Relaxed structures: CuPd(110) on ZrSiO4(100) (zircon structure)

The metal film is strained to fit the substrate, and the learned potential PET-MAD placed it. DFT then relaxed the substrate's upper half and the film's two nearest planes, with the rest of the film rigid.

The substrate's slab alone (48 O, 12 Si and 12 Zr atoms), relaxed in r2SCAN+rVV10:
72
Lattice="5.9825 0 0 0 13.2147 0 0 0 28.0783" pbc="T T F"
O 2.499 1.651 5.501
O 3.483 4.954 5.5
O 2.499 8.258 5.501
O 3.483 11.562 5.5
O 4.843 0.46 6.547
O 4.842 2.841 6.546
O 1.14 3.763 6.546
O 1.141 6.144 6.547
O 4.843 7.068 6.547
O 4.842 9.449 6.546
O 1.14 10.371 6.546
O 1.141 12.751 6.547
Si 3.704 1.65 6.563
Si 2.279 4.953 6.563
Si 3.704 8.258 6.563
Si 2.279 11.561 6.563
Zr 0.819 1.65 6.723
Zr 5.163 4.954 6.722
Zr 0.819 8.258 6.723
Zr 5.163 11.561 6.722
O 2.723 1.651 7.91
O 3.261 4.954 7.909
O 2.723 8.258 7.91
O 3.261 11.562 7.909
O 0.336 1.653 8.768
O 5.646 4.955 8.768
O 0.336 8.26 8.768
O 5.646 11.562 8.768
O 4.164 0.434 9.986
Zr 2.243 1.652 9.986
Si 5.235 1.652 9.986
O 4.164 2.87 9.986
O 1.819 3.737 9.986
Si 0.748 4.956 9.986
Zr 3.739 4.956 9.986
O 1.819 6.174 9.986
O 4.164 7.041 9.986
Zr 2.243 8.259 9.986
Si 5.235 8.259 9.986
O 4.164 9.478 9.986
O 1.819 10.345 9.986
Si 0.748 11.563 9.986
Zr 3.739 11.563 9.986
O 1.819 12.781 9.986
O 0.337 1.652 11.204
O 5.645 4.956 11.204
O 0.337 8.259 11.204
O 5.645 11.563 11.204
O 2.724 1.651 12.06
O 3.259 4.956 12.06
O 2.724 8.259 12.06
O 3.259 11.564 12.06
Zr 0.819 1.65 13.249
Zr 5.164 4.953 13.25
Zr 0.819 8.257 13.249
Zr 5.164 11.56 13.25
O 4.842 0.46 13.425
Si 3.704 1.65 13.406
O 4.843 2.841 13.423
O 1.139 3.764 13.422
Si 2.279 4.953 13.407
O 1.141 6.144 13.424
O 4.842 7.067 13.425
Si 3.704 8.258 13.406
O 4.843 9.448 13.423
O 1.139 10.371 13.422
Si 2.279 11.56 13.407
O 1.141 12.751 13.424
O 2.499 1.649 14.469
O 3.484 4.951 14.47
O 2.499 8.257 14.469
O 3.484 11.558 14.47

The strained film alone (24 Cu and 24 Pd atoms), relaxed in r2SCAN+rVV10:
48
Lattice="5.9825 0 0 0 13.2147 0 0 0 28.0783" pbc="T T F"
Pd 2.171 0.548 16.877
Pd 5.162 0.548 16.877
Cu 0.675 2.75 16.855
Cu 3.667 2.75 16.855
Pd 2.171 4.953 16.877
Pd 5.162 4.953 16.877
Cu 0.675 7.155 16.855
Cu 3.667 7.155 16.855
Pd 2.171 9.358 16.877
Pd 5.162 9.358 16.877
Cu 0.675 11.56 16.855
Cu 3.667 11.56 16.855
Cu 0.676 0.547 18.905
Cu 3.667 0.547 18.905
Pd 2.171 2.75 18.901
Pd 5.163 2.75 18.901
Cu 0.676 4.952 18.905
Cu 3.667 4.952 18.905
Pd 2.171 7.155 18.901
Pd 5.163 7.155 18.901
Cu 0.676 9.357 18.905
Cu 3.667 9.357 18.905
Pd 2.171 11.56 18.901
Pd 5.163 11.56 18.901
Pd 2.173 0.548 20.957
Pd 5.164 0.548 20.957
Cu 0.677 2.75 20.957
Cu 3.668 2.75 20.957
Pd 2.173 4.953 20.957
Pd 5.164 4.953 20.957
Cu 0.677 7.155 20.957
Cu 3.668 7.155 20.957
Pd 2.173 9.358 20.957
Pd 5.164 9.358 20.957
Cu 0.677 11.56 20.957
Cu 3.668 11.56 20.957
Cu 0.677 0.548 23.054
Cu 3.668 0.548 23.054
Pd 2.173 2.75 23.054
Pd 5.164 2.75 23.054
Cu 0.677 4.953 23.054
Cu 3.668 4.953 23.054
Pd 2.173 7.155 23.054
Pd 5.164 7.155 23.054
Cu 0.677 9.358 23.054
Cu 3.668 9.358 23.054
Pd 2.173 11.56 23.054
Pd 5.164 11.56 23.054
